Relaxed point defects in Cd2Te2O7 (P-1)

Each is one defect in a periodic cell, named by the atoms that it adds and removes. Nearby atoms may have rearranged, and its site needn't be the most stable one. Unless it was free, the lattice is the bulk crystal's, which may come from another functional.

One Cd vacancy (Cd15O56Te16, charge -2), loosely relaxed in r2SCAN:
87
Lattice="-5.5952 8.1458 -0.0022 -1.9343 -0.0917 -9.8323 -9.2963 -8.1498 0.0061" pbc="T T T"
Cd -9.397 -0.101 -9.816
Cd -13.144 -0.025 -9.827
O -11.335 1.17 -9.167
O -7.435 1.174 -9.176
O -3.853 1.151 -9.168
O -14.897 1.099 -9.028
Cd -11.192 -2.941 -8.885
Cd -5.683 5.02 -8.752
Cd -9.39 5.242 -8.799
O -12.873 -4.434 -8.728
Cd -7.675 -3.253 -8.737
O -11.045 3.72 -8.702
O -7.796 3.712 -8.529
O -9.674 -4.398 -8.254
O -7.538 6.642 -8.259
O -9.373 -1.553 -8.216
O -13.058 -1.563 -8.133
O -5.616 -1.546 -8.133
O -5.659 2.614 -7.671
Te -11.228 2.171 -7.579
Te -3.779 2.175 -7.594
O -13.102 2.596 -7.577
Te -9.39 -6.053 -7.461
Te -7.533 2.13 -7.544
O -9.385 1.539 -7.442
O -11.266 -6.62 -7.322
O -11.648 0.431 -6.553
O -7.079 0.363 -6.638
O -7.775 -2.604 -6.467
O -14.488 0.315 -6.525
O -4.26 0.465 -6.539
O -5.975 5.552 -6.508
Te -13.014 -0.92 -6.389
Te -5.626 -0.892 -6.401
O -9.094 5.739 -6.352
Te -7.462 6.732 -6.381
O -10.952 -2.422 -6.308
Te -9.305 -1.468 -6.323
O -11.079 3.082 -5.956
O -3.697 3.12 -5.984
O -7.602 2.85 -5.816
O -9.444 -5.403 -5.694
Cd -5.625 3.954 -4.987
Cd -7.456 -4.223 -4.92
Cd -11.208 -4.064 -4.838
Cd -9.365 4.138 -4.826
O -9.203 -2.922 -4.066
O -7.352 5.235 -4.044
O -13.181 -3.203 -3.857
O -5.718 -3.158 -3.861
O -7.635 -6.037 -3.652
Te -9.357 -6.877 -3.525
Te -7.536 1.329 -3.454
O -5.901 2.32 -3.486
O -10.888 -5.703 -3.4
Te -11.309 0.839 -3.412
Te -3.758 0.809 -3.443
O -8.987 2.537 -3.358
O -5.141 -0.53 -3.301
O -12.621 -0.576 -3.248
O -9.79 -0.476 -3.243
O -2.304 -0.446 -3.221
O -7.431 -1.583 -2.426
O -5.579 6.503 -2.402
Te -9.293 -2.18 -2.321
Te -7.442 5.946 -2.304
O -11.174 -2.732 -2.231
O -3.712 -2.66 -2.244
Te -13.04 -2.285 -2.233
Te -5.61 -2.26 -2.219
O -9.384 -6.768 -1.669
O -11.133 1.466 -1.702
O -3.757 1.476 -1.713
O -7.478 1.448 -1.578
O -8.997 -3.733 -1.329
O -7.199 4.366 -1.311
Cd -10.912 -5.085 -1.144
O -5.751 -3.768 -1.09
Cd -5.608 2.824 -1.08
Cd -9.413 3.043 -1.116
O -3.946 4.322 -1.117
O -9.417 -1.199 -0.682
O -5.5 -1.182 -0.673
O -1.937 -1.238 -0.672
O -12.923 -1.29 -0.629
Cd -9.208 -8.066 -0.001
Cd -3.707 0.015 -0.009

One Cd vacancy (Cd15O56Te16, charge -4), loosely relaxed in r2SCAN:
87
Lattice="-5.5952 8.1458 -0.0022 -1.9343 -0.0917 -9.8323 -9.2963 -8.1498 0.0061" pbc="T T T"
Cd -16.768 -0.084 -9.809
Cd -13.178 -0.065 -9.814
Cd -5.614 -0.063 -9.803
O -11.444 1.208 -9.241
O -7.452 1.171 -9.183
O -3.81 1.083 -9.128
O -14.946 1.069 -9.014
Cd -11.146 -2.897 -8.886
O -12.707 -4.481 -8.768
O -7.807 3.746 -8.821
Cd -5.685 5.021 -8.769
Cd -7.657 -3.249 -8.736
O -11.094 3.735 -8.735
Cd -9.413 5.251 -8.738
O -9.675 -4.416 -8.29
O -9.319 -1.486 -8.281
O -7.506 6.605 -8.189
O -13.072 -1.6 -8.128
O -5.63 -1.567 -8.118
O -5.59 2.731 -7.902
O -9.503 1.54 -7.57
Te -11.279 2.17 -7.617
Te -3.782 2.188 -7.608
Te -7.567 2.256 -7.64
O -13.143 2.589 -7.587
Te -9.43 -6.064 -7.47
O -11.287 -6.625 -7.242
O -11.688 0.408 -6.619
O -7.823 -2.634 -6.489
O -7.157 0.149 -6.51
O -14.5 0.297 -6.512
O -4.381 0.523 -6.509
O -5.924 5.461 -6.483
O -10.918 -2.392 -6.371
Te -9.272 -1.4 -6.387
Te -13.032 -0.937 -6.384
Te -5.659 -0.937 -6.354
O -8.966 5.467 -6.365
Te -7.439 6.597 -6.28
O -11.116 3.086 -5.989
O -3.718 3.163 -6.007
O -9.458 -5.383 -5.721
Cd -7.492 -4.237 -4.945
Cd -11.187 -4.039 -4.886
O -7.514 2.849 -4.845
Cd -5.561 3.949 -4.818
Cd -9.425 4.094 -4.665
O -7.283 5.453 -4.168
O -9.201 -2.908 -4.053
O -13.123 -3.193 -3.853
O -5.779 -3.182 -3.852
O -7.708 -5.96 -3.61
Te -7.577 1.419 -3.579
Te -9.371 -6.855 -3.471
O -10.807 -5.586 -3.369
O -5.085 -0.595 -3.404
Te -11.208 0.869 -3.404
Te -3.842 0.892 -3.435
O -5.582 2.049 -3.429
O -9.442 2.213 -3.353
O -12.583 -0.605 -3.227
O -9.777 -0.488 -3.238
O -2.299 -0.393 -3.098
O -3.699 -2.705 -2.37
O -7.41 -1.552 -2.439
Te -7.425 6.019 -2.361
O -5.545 6.542 -2.376
Te -9.263 -2.17 -2.313
Te -5.582 -2.219 -2.25
O -11.135 -2.695 -2.157
Te -13.004 -2.242 -2.235
O -11.286 1.423 -1.663
O -3.696 1.481 -1.67
O -7.532 1.676 -1.657
O -9.409 -6.781 -1.611
O -7.145 4.334 -1.637
O -8.934 -3.701 -1.311
O -3.892 4.333 -1.158
Cd -10.896 -5.063 -1.135
O -5.731 -3.703 -1.085
Cd -5.567 2.84 -1.132
Cd -9.491 2.977 -1.143
O -5.46 -1.089 -0.757
O -9.365 -1.158 -0.685
O -12.935 -1.306 -0.585
O -1.959 -1.344 -0.628
Cd -7.47 0.116 -0.071

One Cd vacancy (Cd15O56Te16, charge -1, atomic moments summing to 0.9 μB), loosely relaxed in r2SCAN:
87
Lattice="-5.5952 8.1458 -0.0022 -1.9343 -0.0917 -9.8323 -9.2963 -8.1498 0.0061" pbc="T T T"
Cd -9.357 -0.071 -9.826
Cd -13.157 -0.021 -9.798
O -11.325 1.132 -9.176
O -3.862 1.143 -9.166
O -7.426 1.178 -9.186
O -14.914 1.083 -9.026
Cd -7.662 -3.26 -8.763
Cd -9.392 5.233 -8.798
O -12.884 -4.448 -8.727
Cd -11.225 -2.948 -8.726
O -11.05 3.698 -8.72
Cd -5.698 5.013 -8.746
O -7.793 3.707 -8.524
O -9.673 -4.41 -8.26
O -7.53 6.634 -8.271
O -9.378 -1.54 -8.247
O -13.051 -1.564 -8.118
O -5.625 -1.566 -8.141
O -5.66 2.608 -7.665
Te -11.226 2.152 -7.591
Te -3.785 2.163 -7.586
O -13.099 2.574 -7.592
Te -9.391 -6.062 -7.467
O -9.381 1.52 -7.455
Te -7.529 2.122 -7.542
O -11.271 -6.617 -7.303
O -7.079 0.347 -6.655
O -7.796 -2.591 -6.483
O -14.497 0.31 -6.521
O -11.649 0.426 -6.548
O -4.262 0.46 -6.535
O -5.968 5.567 -6.504
Te -9.289 -1.418 -6.369
Te -13.028 -0.917 -6.371
Te -5.619 -0.907 -6.408
O -9.095 5.751 -6.361
Te -7.459 6.749 -6.392
O -10.927 -2.4 -6.306
O -11.073 3.073 -5.972
O -3.696 3.125 -5.984
O -7.601 2.833 -5.809
O -9.425 -5.405 -5.693
Cd -7.425 -4.234 -4.983
Cd -5.622 3.965 -4.99
Cd -11.214 -4.068 -4.862
Cd -9.359 4.146 -4.841
O -9.176 -3.016 -4.018
O -7.349 5.237 -4.045
O -13.163 -3.189 -3.865
O -5.728 -3.14 -3.882
O -7.61 -6.02 -3.63
Te -9.361 -6.849 -3.489
Te -7.537 1.346 -3.481
O -5.894 2.33 -3.49
O -10.848 -5.641 -3.372
Te -3.776 0.799 -3.445
Te -11.341 0.889 -3.409
O -9.008 2.534 -3.38
O -12.613 -0.564 -3.252
O -5.157 -0.522 -3.315
O -9.785 -0.466 -3.226
O -2.31 -0.44 -3.219
Te -9.302 -2.132 -2.379
O -7.447 -1.565 -2.435
O -5.57 6.495 -2.379
Te -7.444 5.948 -2.307
O -11.142 -2.743 -2.231
O -3.72 -2.66 -2.243
Te -13.022 -2.279 -2.239
Te -5.611 -2.26 -2.231
O -11.123 1.451 -1.685
O -3.754 1.478 -1.715
O -9.357 -6.674 -1.631
O -7.496 1.456 -1.599
O -7.214 4.364 -1.313
O -8.956 -3.64 -1.21
Cd -11.055 -5.151 -1.106
O -5.779 -3.775 -1.122
Cd -5.615 2.835 -1.085
Cd -9.395 3.045 -1.135
O -3.926 4.317 -1.127
O -5.508 -1.188 -0.683
O -1.936 -1.236 -0.675
O -12.901 -1.291 -0.636
O -9.423 -1.33 -0.645
Cd -3.712 0.002 -0.011
Cd -14.808 0.066 -0.027

One Te vacancy (Cd16O56Te15, charge +2, atomic moments summing to 3.4 μB), loosely relaxed in r2SCAN:
87
Lattice="-5.5952 8.1458 -0.0022 -1.9343 -0.0917 -9.8323 -9.2963 -8.1498 0.0061" pbc="T T T"
Cd -7.538 8.002 -9.824
Cd -9.472 -0.139 -9.568
O -3.787 1.17 -9.283
O -7.46 0.892 -9.108
O -14.851 1.115 -9.141
O -11.32 1.152 -9.12
O -12.796 -4.409 -8.784
Cd -11.155 -2.873 -8.676
O -7.893 3.517 -8.75
O -11.081 3.689 -8.697
Cd -5.647 5.034 -8.733
Cd -9.403 5.185 -8.749
O -9.568 -4.485 -8.612
O -7.536 6.507 -8.269
Cd -7.482 -3.254 -8.248
O -5.731 -1.546 -8.159
O -13.053 -1.52 -8.117
O -9.2 -1.636 -8.033
O -5.643 2.572 -7.965
Te -3.77 2.175 -7.686
Te -7.489 2.059 -7.62
Te -9.397 -6.057 -7.525
Te -11.217 2.162 -7.506
O -13.102 2.616 -7.504
O -11.241 -6.607 -7.441
O -9.379 1.558 -7.313
O -4.233 0.451 -6.689
O -14.527 0.4 -6.563
O -7.029 0.425 -6.49
O -11.677 0.485 -6.499
O -5.894 5.61 -6.491
Te -13.075 -0.882 -6.378
Te -5.609 -0.874 -6.41
O -9.079 5.583 -6.376
Te -7.501 6.647 -6.364
O -10.986 -2.363 -6.306
O -7.649 -2.455 -6.158
Te -9.314 -1.444 -6.092
O -3.742 3.104 -6.065
O -7.4 2.981 -6.018
O -9.534 -5.221 -5.852
O -11.117 3.153 -5.896
Cd -7.617 -4.283 -4.994
Cd -9.127 3.754 -4.965
Cd -5.604 3.954 -4.989
Cd -11.316 -4.041 -4.877
O -9.345 -2.733 -4.177
O -7.388 5.269 -4.134
O -13.195 -3.08 -3.867
O -7.749 -5.833 -3.475
Te -3.883 0.983 -3.484
O -5.776 2.233 -3.513
Te -9.422 -6.827 -3.448
Te -11.334 0.962 -3.415
O -8.754 2.073 -3.417
O -10.821 -5.564 -3.344
O -4.646 -3.11 -3.301
O -5.335 -0.243 -3.296
Te -7.191 0.843 -3.288
O -12.722 -0.383 -3.18
O -2.456 -0.441 -3.205
O -10.007 -0.362 -3.126
O -7.615 -1.177 -2.725
Te -9.309 -2.031 -2.37
Te -7.481 5.979 -2.401
O -4.006 -2.538 -2.326
O -5.644 6.529 -2.312
O -11.158 -2.656 -2.164
Te -13.037 -2.197 -2.229
O -3.767 1.557 -1.702
O -11.191 1.732 -1.679
O -9.337 -6.719 -1.576
O -8.879 -3.673 -1.58
O -6.24 -3.342 -1.471
O -7.186 1.265 -1.457
O -7.39 4.295 -1.519
Cd -11.138 -5.021 -1.143
Cd -9.022 2.711 -1.116
Cd -5.597 2.906 -1.094
O -3.951 4.399 -1.131
Cd -7.585 -5.366 -0.973
O -5.851 -2.461 -0.681
O -2.133 -1.382 -0.69
O -12.935 -1.213 -0.626
O -9.346 -1.248 -0.612
Cd -11.146 0.013 -0.046
Cd -3.652 0.073 -0.03

One Te vacancy (Cd16O56Te15, charge +4), loosely relaxed in r2SCAN:
87
Lattice="-5.5952 8.1458 -0.0022 -1.9343 -0.0917 -9.8323 -9.2963 -8.1498 0.0061" pbc="T T T"
Cd -5.625 -0.188 -9.756
Cd -9.403 -0.022 -9.699
O -11.441 1.411 -9.302
O -14.866 1.339 -9.245
O -13.073 -4.655 -8.968
Cd -8.911 5.18 -8.969
Cd -5.553 5.141 -8.858
Cd -7.941 -3.055 -8.756
Cd -11.38 -2.96 -8.844
O -7.349 3.443 -8.776
O -10.825 3.806 -8.753
O -4.004 0.706 -8.536
O -5.731 -3.108 -8.425
O -7.267 0.546 -8.431
O -7.285 6.633 -8.355
O -9.785 -4.334 -8.335
O -13.059 -1.584 -8.183
O -9.594 -1.503 -8.085
O -9.404 1.829 -7.889
O -13.106 2.761 -7.638
O -11.227 -6.576 -7.481
Te -9.385 -5.984 -7.522
Te -11.296 2.09 -7.526
Te -7.492 2.1 -7.477
Te -3.754 2.245 -7.53
O -5.602 2.338 -6.987
O -14.53 0.374 -6.757
O -11.713 0.425 -6.692
O -8.755 5.333 -6.642
O -7.819 -2.647 -6.54
O -5.796 5.661 -6.476
Te -13.149 -0.947 -6.427
Te -7.448 6.656 -6.448
O -12.79 -4.567 -6.283
Te -9.293 -1.557 -6.205
O -11.062 -2.119 -5.967
O -11.068 3.032 -5.951
O -9.441 -5.347 -5.731
O -8.835 0.107 -5.689
O -7.738 2.661 -5.739
O -3.668 0.888 -5.292
Cd -7.392 -4.169 -4.993
Cd -5.582 3.922 -5.037
Cd -11.22 -3.999 -4.799
Cd -9.366 4.153 -4.837
O -9.11 -2.671 -4.21
O -7.373 5.203 -4.033
O -13.226 -3.099 -3.947
O -5.689 -3.305 -3.718
Te -9.471 -6.823 -3.589
O -5.583 2.089 -3.601
O -11.093 -5.763 -3.499
O -7.865 -5.777 -3.541
Te -3.896 0.77 -3.496
Te -11.143 0.852 -3.529
O -12.553 -0.46 -3.403
Te -7.442 1.165 -3.434
O -8.848 2.446 -3.36
O -5.195 -0.593 -3.284
O -2.369 -0.417 -3.253
O -9.668 -0.297 -3.046
O -11.129 -2.639 -2.476
O -5.587 6.645 -2.463
Te -13.027 -2.133 -2.366
O -7.412 -1.574 -2.38
Te -9.272 -2.102 -2.349
Te -7.437 6.022 -2.338
Te -5.582 -2.232 -2.188
O -3.702 -2.694 -2.088
O -11.201 1.59 -1.821
O -9.479 -6.627 -1.675
O -3.746 1.441 -1.734
O -7.244 1.451 -1.562
O -9.053 -3.76 -1.492
Cd -11.179 -4.988 -1.361
Cd -7.487 -5.32 -1.255
Cd -5.48 2.915 -1.277
O -7.095 4.443 -1.311
Cd -9.254 3.1 -1.247
O -3.871 4.459 -1.237
O -5.843 -3.757 -1.011
O -12.857 -1.145 -0.772
O -1.901 -1.179 -0.668
O -9.41 -1.268 -0.639
O -5.517 -1.19 -0.595
Cd -11.16 0.102 -0.056
Cd -9.282 -8.013 -0.004

One Te vacancy (Cd16O56Te15, charge -2), loosely relaxed in r2SCAN:
87
Lattice="-5.5952 8.1458 -0.0022 -1.9343 -0.0917 -9.8323 -9.2963 -8.1498 0.0061" pbc="T T T"
Cd -13.107 -0.028 -9.793
Cd -5.722 -0.026 -9.774
O -11.308 1.211 -9.278
O -14.751 1.52 -9.314
O -3.898 1.111 -9.189
O -7.557 1.296 -9.234
Cd -7.367 -2.979 -8.789
Cd -11.224 -2.937 -8.791
O -12.677 -4.581 -8.672
O -11.005 3.742 -8.739
Cd -9.358 5.316 -8.694
Cd -5.763 4.945 -8.592
O -9.349 -1.639 -8.312
O -7.81 3.786 -8.309
O -7.395 6.773 -8.276
O -7.681 -5.22 -8.187
O -13.146 -1.678 -8.202
O -8.949 -5.862 -8.1
O -5.673 -1.543 -8.144
Te -11.332 2.181 -7.651
O -5.651 2.613 -7.712
Te -7.58 2.084 -7.489
Te -3.774 2.06 -7.541
O -9.501 1.593 -7.355
O -11.332 -6.911 -7.281
O -14.71 0.164 -6.676
O -7.188 0.372 -6.744
O -12.032 0.539 -6.748
Te -7.198 7.491 -6.562
O -10.802 -2.724 -6.457
O -7.839 -2.705 -6.477
O -4.371 0.457 -6.487
Te -9.313 -1.55 -6.414
Te -13.265 -1.08 -6.432
O -5.719 5.852 -6.4
O -3.901 -2.194 -6.338
Te -5.502 -1.085 -6.324
O -11.286 3.133 -6.04
O -3.686 3.075 -5.964
O -7.591 2.858 -5.747
O -9.37 -5.425 -4.983
Cd -5.632 4.068 -5.005
Cd -7.467 -4.23 -4.86
Cd -9.352 4.219 -4.941
Cd -11.225 -4.146 -4.768
O -9.228 -2.993 -3.903
O -7.39 5.137 -3.943
O -5.711 -3.206 -3.827
Te -9.375 -6.784 -3.682
O -13.115 -3.296 -3.737
Te -7.537 1.441 -3.595
Te -11.251 0.773 -3.515
O -13.003 1.966 -3.53
O -5.919 2.439 -3.511
O -11.265 -6.002 -3.362
O -12.511 -0.694 -3.35
Te -3.647 0.857 -3.425
O -9.053 2.581 -3.444
O -5.091 -0.589 -3.25
O -9.734 -0.507 -3.174
O -2.29 -0.492 -3.187
O -7.416 -1.587 -2.387
O -5.561 6.484 -2.41
Te -7.439 5.933 -2.264
Te -13.009 -2.25 -2.185
Te -9.272 -2.152 -2.235
Te -5.573 -2.194 -2.249
O -3.711 -2.706 -2.085
O -11.138 -2.762 -2.006
O -11.099 1.438 -1.78
O -9.326 -6.442 -1.748
O -7.515 1.472 -1.693
O -3.822 1.48 -1.672
Cd -7.352 -5.291 -1.351
O -8.909 -3.696 -1.162
Cd -5.628 2.846 -1.157
Cd -9.271 3.053 -1.161
O -7.166 4.409 -1.18
Cd -11.158 -5.137 -1.08
O -5.806 -3.74 -1.108
O -3.962 4.412 -0.971
O -1.918 -1.194 -0.654
O -12.961 -1.086 -0.7
O -9.383 -1.196 -0.601
O -5.497 -1.203 -0.628
Cd -9.313 -8.024 -0.169
Cd -7.447 0.037 -0.047

One Te vacancy (Cd16O56Te15, charge -4), loosely relaxed in r2SCAN:
87
Lattice="-5.5952 8.1458 -0.0022 -1.9343 -0.0917 -9.8323 -9.2963 -8.1498 0.0061" pbc="T T T"
Cd -11.261 -8.142 -9.814
Cd -13.177 -0.129 -9.795
Cd -5.686 -0.195 -9.575
O -14.848 1.319 -9.302
O -7.494 1.242 -9.207
O -3.93 1.203 -9.224
O -11.372 0.902 -9.032
O -10.813 3.415 -8.844
O -12.993 -4.451 -8.676
Cd -7.506 -3.103 -8.652
Cd -11.254 -2.925 -8.649
Cd -5.748 4.95 -8.629
Cd -9.472 5.257 -8.593
O -9.579 -4.322 -8.395
O -5.757 -1.951 -8.435
O -7.821 3.702 -8.256
O -7.511 6.642 -8.284
O -9.312 -1.418 -8.213
O -13.087 -1.607 -8.125
O -13.059 2.699 -7.71
O -11.172 -6.454 -7.609
Te -9.322 -6.008 -7.555
Te -11.237 2.089 -7.582
Te -7.555 2.022 -7.463
Te -3.781 2.086 -7.513
O -5.699 2.485 -7.477
O -9.423 1.458 -7.308
O -7.303 0.2 -6.772
O -14.487 0.431 -6.825
O -3.928 0.519 -6.533
O -7.819 -2.489 -6.36
Te -8.877 -0.988 -6.441
O -11.736 0.542 -6.396
O -5.995 5.618 -6.445
Te -7.497 6.849 -6.406
O -11.269 -2.131 -6.289
Te -12.885 -1.037 -6.347
O -8.952 5.709 -6.294
O -11.095 3.147 -6.038
O -3.628 3.243 -6.011
O -9.418 -5.307 -5.771
O -7.604 2.653 -5.639
Cd -7.422 -4.121 -5.005
Cd -5.572 3.999 -5.015
Cd -11.17 -3.956 -4.944
Cd -9.368 4.158 -4.873
O -9.3 -3.079 -3.927
O -7.361 5.067 -3.921
O -5.681 -3.293 -3.796
O -13.099 -3.214 -3.805
Te -9.378 -6.738 -3.587
Te -7.524 1.397 -3.633
O -7.717 -5.784 -3.521
Te -3.797 0.707 -3.493
O -5.878 2.351 -3.522
O -10.895 -5.615 -3.394
O -5.166 -0.629 -3.405
O -2.32 -0.529 -3.358
Te -11.165 0.759 -3.432
O -9.11 2.461 -3.426
O -12.55 -0.559 -3.21
O -9.747 -0.516 -3.212
O -7.472 -1.731 -2.504
O -5.554 6.495 -2.514
Te -9.31 -2.277 -2.255
Te -5.599 -2.248 -2.255
Te -7.419 5.939 -2.275
Te -13.054 -2.285 -2.193
O -3.712 -2.689 -2.123
O -11.186 -2.711 -2.025
O -9.316 -6.711 -1.691
O -3.777 1.325 -1.728
O -11.135 1.45 -1.705
O -7.519 1.482 -1.703
Cd -7.424 -5.302 -1.168
O -9.05 -3.818 -1.2
Cd -9.244 3.11 -1.174
O -7.126 4.407 -1.213
Cd -11.167 -5.197 -1.064
O -5.804 -3.769 -1.093
Cd -5.614 2.759 -1.132
O -3.991 4.308 -1.078
O -5.596 -1.104 -0.795
O -1.872 -1.122 -0.762
O -9.375 -1.268 -0.657
O -13.013 -1.269 -0.611
Cd -7.485 0.016 -0.097

One Te vacancy (Cd16O56Te15, charge -6), loosely relaxed in r2SCAN:
87
Lattice="-5.5952 8.1458 -0.0022 -1.9343 -0.0917 -9.8323 -9.2963 -8.1498 0.0061" pbc="T T T"
Cd -9.457 -0.201 -9.807
Cd -5.716 -0.15 -9.823
Cd -13.176 -0.05 -9.746
O -14.98 0.98 -9.534
O -4.028 1.215 -9.299
O -7.477 1.144 -9.188
O -11.377 1.185 -9.136
O -9.52 -4.039 -8.901
O -12.934 -4.416 -8.785
O -10.955 3.736 -8.744
Cd -5.672 4.968 -8.733
Cd -9.335 5.273 -8.714
Cd -7.609 -3.227 -8.609
Cd -11.199 -2.899 -8.58
O -7.781 3.689 -8.528
O -7.483 6.679 -8.342
O -5.619 -1.587 -8.097
O -13.034 -1.626 -8.048
O -9.388 -1.308 -7.997
O -5.689 2.606 -7.668
Te -3.771 2.161 -7.647
O -11.366 -6.631 -7.456
O -9.418 1.569 -7.471
Te -7.561 2.082 -7.536
Te -11.308 2.244 -7.549
O -13.062 2.788 -7.381
O -7.082 0.362 -6.632
O -4.339 0.487 -6.586
O -14.672 0.041 -6.516
O -11.776 0.472 -6.487
O -6.083 5.561 -6.509
Te -7.326 7.012 -6.505
O -7.68 -2.45 -6.39
Te -5.578 -0.935 -6.351
O -9.106 5.959 -6.351
Te -13.097 -0.93 -6.311
O -10.823 -2.497 -6.207
Te -9.263 -1.4 -6.116
O -3.756 3.195 -6.048
O -10.899 3.107 -5.913
O -7.623 2.839 -5.813
Cd -7.381 -4.308 -5.109
Cd -5.667 3.924 -5.062
Cd -9.276 4.264 -4.857
O -9.394 -5.246 -4.828
Cd -11.306 -4.124 -4.81
O -9.034 -2.671 -4.182
O -7.283 5.161 -3.956
O -13.263 -3.182 -3.916
O -5.705 -3.136 -3.922
Te -9.364 -6.745 -3.695
O -12.999 1.956 -3.601
O -11.396 -6.039 -3.49
Te -3.662 0.81 -3.473
Te -7.548 1.341 -3.458
O -5.958 2.368 -3.464
Te -11.293 0.86 -3.44
O -8.938 2.6 -3.354
O -12.548 -0.622 -3.205
O -5.129 -0.618 -3.198
O -2.273 -0.52 -3.23
O -9.713 -0.433 -3.091
O -11.136 -2.86 -2.481
Te -9.261 -2.178 -2.368
Te -12.991 -2.348 -2.265
Te -5.57 -2.27 -2.252
O -7.401 -1.587 -2.289
Te -7.399 5.93 -2.263
O -5.529 6.496 -2.298
O -3.662 -2.699 -2.194
O -9.444 -6.481 -1.822
O -8.98 -3.891 -1.741
O -3.864 1.364 -1.714
O -11.061 1.498 -1.726
O -7.502 1.387 -1.565
O -5.704 -3.895 -1.297
O -3.906 4.169 -1.255
Cd -11.137 -5.124 -1.196
O -7.144 4.382 -1.216
Cd -5.63 2.764 -1.076
Cd -9.328 3.02 -1.085
Cd -7.469 -5.262 -0.765
O -1.922 -1.212 -0.656
O -12.748 -1.546 -0.61
O -9.49 -1.392 -0.639
O -5.488 -1.37 -0.571
Cd -9.341 -7.893 -0.008

One Te vacancy (Cd16O56Te15, charge +3, atomic moments summing to 0.9 μB), loosely relaxed in r2SCAN:
87
Lattice="-5.5952 8.1458 -0.0022 -1.9343 -0.0917 -9.8323 -9.2963 -8.1498 0.0061" pbc="T T T"
Cd -5.625 -0.2 -9.761
Cd -9.413 -0.019 -9.704
O -11.427 1.455 -9.316
O -14.866 1.327 -9.233
O -13.078 -4.661 -8.957
Cd -8.856 5.174 -8.992
Cd -11.389 -2.957 -8.857
Cd -5.538 5.142 -8.858
Cd -8.003 -3.047 -8.786
O -7.327 3.433 -8.779
O -10.821 3.925 -8.705
O -4.015 0.7 -8.539
O -9.814 -4.354 -8.367
O -5.722 -3.005 -8.393
O -7.277 0.54 -8.43
O -7.265 6.64 -8.349
O -13.05 -1.576 -8.181
O -9.623 -1.484 -8.092
O -9.407 1.876 -7.898
O -13.115 2.782 -7.66
O -11.236 -6.598 -7.481
Te -9.397 -5.981 -7.52
Te -11.305 2.118 -7.542
Te -7.5 2.095 -7.477
Te -3.756 2.232 -7.524
O -5.606 2.323 -6.98
O -14.523 0.376 -6.747
O -11.715 0.449 -6.707
O -8.745 5.333 -6.653
O -7.835 -2.634 -6.531
O -5.789 5.643 -6.48
Te -13.132 -0.934 -6.424
Te -7.432 6.647 -6.442
O -12.788 -4.587 -6.269
Te -9.291 -1.546 -6.218
O -11.064 -2.09 -5.953
O -11.073 3.051 -5.964
O -9.453 -5.339 -5.748
O -8.842 0.12 -5.698
O -7.736 2.666 -5.741
O -3.682 0.856 -5.296
Cd -7.399 -4.165 -4.982
Cd -5.571 3.917 -5.032
Cd -11.202 -3.997 -4.795
Cd -9.364 4.158 -4.842
O -9.118 -2.691 -4.18
O -7.369 5.197 -4.038
O -13.219 -3.115 -3.935
O -5.676 -3.266 -3.762
Te -9.47 -6.833 -3.57
O -5.574 2.09 -3.597
O -11.11 -5.787 -3.504
O -7.86 -5.801 -3.532
Te -11.154 0.842 -3.53
Te -3.879 0.769 -3.493
O -12.551 -0.479 -3.41
Te -7.439 1.159 -3.439
O -8.837 2.442 -3.37
O -5.189 -0.578 -3.251
O -2.366 -0.431 -3.252
O -9.668 -0.302 -3.058
O -5.588 6.633 -2.468
O -11.135 -2.641 -2.441
Te -13.029 -2.146 -2.357
O -7.406 -1.582 -2.363
Te -9.272 -2.108 -2.343
Te -7.432 6.009 -2.338
Te -5.578 -2.251 -2.197
O -3.694 -2.703 -2.092
O -11.202 1.572 -1.822
O -9.494 -6.635 -1.66
O -3.742 1.432 -1.724
O -7.242 1.441 -1.567
O -9.059 -3.762 -1.475
Cd -11.175 -4.986 -1.364
Cd -5.476 2.901 -1.28
Cd -9.285 3.094 -1.263
O -7.091 4.425 -1.321
Cd -7.491 -5.325 -1.237
O -3.881 4.451 -1.226
O -5.823 -3.789 -1.053
O -12.868 -1.144 -0.774
O -1.896 -1.194 -0.668
O -9.405 -1.256 -0.643
O -5.511 -1.224 -0.583
Cd -11.157 0.108 -0.053
Cd -9.276 -8.014 -0.001
